Relaxed structures: Al0.5625Ga0.4375Sb/InP0.625Sb0.375 on Al0.5625Ga0.4375Sb(001)

Each layer is strained to the substrate's lattice, and an alloy is one quasirandom cell.

Bulk InP0.625Sb0.375, strained in its (001) plane (InP0.625Sb0.375), relaxed in r2SCAN+rVV10:
{"group": "Pm", "cell": {"a": 8.683, "b": 8.683, "c": 12.191, "beta": 90.0}, "sites": [["In", "1a", 0.0008, 0, 0.0879], ["In", "1a", 0.0169, 0, 0.5677], ["In", "1a", 0.4784, 0, 0.5496], ["In", "1a", 0.4991, 0, 0.0821], ["In", "1b", 0.0029, 0.5, 0.5555], ["In", "1b", 0.0137, 0.5, 0.0751], ["In", "1b", 0.4826, 0.5, 0.0699], ["In", "1b", 0.5012, 0.5, 0.5368], ["In", "2c", 0.2349, 0.2682, 0.8163], ["In", "2c", 0.2473, 0.2515, 0.3149], ["In", "2c", 0.7512, 0.2661, 0.3043], ["In", "2c", 0.7689, 0.25, 0.8016], ["P", "1a", 0.2411, 0, 0.4293], ["P", "1b", 0.2433, 0.5, 0.9453], ["P", "1b", 0.2458, 0.5, 0.4309], ["P", "1b", 0.7568, 0.5, 0.4312], ["P", "2c", 0.0042, 0.2555, 0.1945], ["P", "2c", 0.0088, 0.2554, 0.6799], ["P", "2c", 0.4946, 0.2555, 0.194], ["Sb", "1a", 0.2451, 0, 0.9431], ["Sb", "1a", 0.7535, 0, 0.433], ["Sb", "1a", 0.7551, 0, 0.9436], ["Sb", "1b", 0.7528, 0.5, 0.9429], ["Sb", "2c", 0.4955, 0.2561, 0.6825]]}

A superlattice of the two layers (13 Al, 11 Ga, 24 In, 17 P and 31 Sb atoms), relaxed in r2SCAN:
96
Lattice="8.6833 0 0 0 8.6833 0 0 0 36.7221" pbc="T T T"
Al 8.68 0.001 0.664
Al 8.681 4.334 0.672
Al 4.341 0.167 0.76
Ga 4.342 4.204 0.803
Sb 2.145 0.017 2.262
Sb 6.534 0.024 2.269
Sb 2.142 4.317 2.271
Sb 6.537 4.311 2.278
Al 2.141 2.167 3.839
Ga 6.547 2.167 3.837
Ga 2.175 6.507 3.777
Ga 6.507 6.508 3.779
Sb 4.354 2.171 5.347
Sb 4.341 6.505 5.327
Sb 8.682 6.507 5.324
Sb 8.675 2.173 5.407
Ga 4.346 4.344 6.881
Ga 8.678 4.361 6.898
Al 4.347 8.675 6.893
Al 8.678 8.661 6.915
Sb 2.174 4.344 8.429
Sb 6.508 4.35 8.439
Sb 2.178 8.677 8.451
Sb 6.506 8.665 8.464
Al 2.173 2.176 9.996
Al 6.51 2.173 10
Al 2.173 6.504 9.997
Ga 6.505 6.498 10
Sb 4.348 6.503 11.548
Sb 8.672 6.51 11.544
Sb 0.001 2.169 11.555
Sb 4.341 2.177 11.562
Al 8.68 4.345 13.104
Ga 4.346 4.351 13.1
Al 4.346 8.672 13.109
Al 8.679 8.676 13.114
Sb 2.183 4.351 14.642
Sb 6.5 4.345 14.652
Sb 2.176 8.665 14.663
Sb 6.507 8.676 14.674
Al 2.193 2.176 16.193
Ga 6.49 2.18 16.195
Ga 2.174 6.497 16.215
Ga 6.509 6.5 16.218
Sb 8.677 2.19 17.678
Sb 0 6.492 17.739
Sb 4.342 6.496 17.748
Sb 4.348 2.186 17.753
In 8.682 0.033 19.431
In 4.345 4.344 19.538
In 8.682 4.305 19.493
In 4.345 8.681 19.486
P 2.148 0.022 20.871
P 6.537 0.019 20.875
P 2.15 4.319 20.951
P 6.535 4.321 20.955
In 2.063 6.547 22.294
In 6.622 6.547 22.299
In 2.161 2.132 22.38
In 6.524 2.132 22.38
P 0.001 2.126 23.813
P 4.342 2.083 23.807
P 0.002 6.584 23.822
Sb 4.341 6.552 23.904
In 0.001 4.353 25.124
In 4.342 4.139 25.297
In 0.001 0.027 25.369
In 4.342 0.158 25.534
P 2.121 0.079 26.907
P 6.564 0.079 26.907
Sb 2.114 4.3 26.927
Sb 6.57 4.3 26.927
In 2.172 6.678 28.402
In 6.513 6.678 28.402
In 2.012 2.039 28.58
In 6.672 2.039 28.58
Sb 4.342 2.115 30.146
Sb 0.001 6.549 30.141
P 0.001 2.098 30.164
Sb 4.342 6.569 30.152
In 0.001 4.183 31.675
In 0.001 0.123 31.788
In 4.341 4.332 31.834
In 4.341 0.008 31.95
P 2.116 4.29 33.196
P 6.567 4.288 33.193
P 2.118 0.042 33.281
P 6.566 0.044 33.278
In 2.016 6.487 34.585
In 6.667 6.487 34.578
In 2.155 2.188 34.735
In 6.527 2.188 34.734
Sb 4.345 6.497 36.136
P 4.341 2.194 36.172
P 8.682 2.179 36.201
P 8.68 6.5 36.186
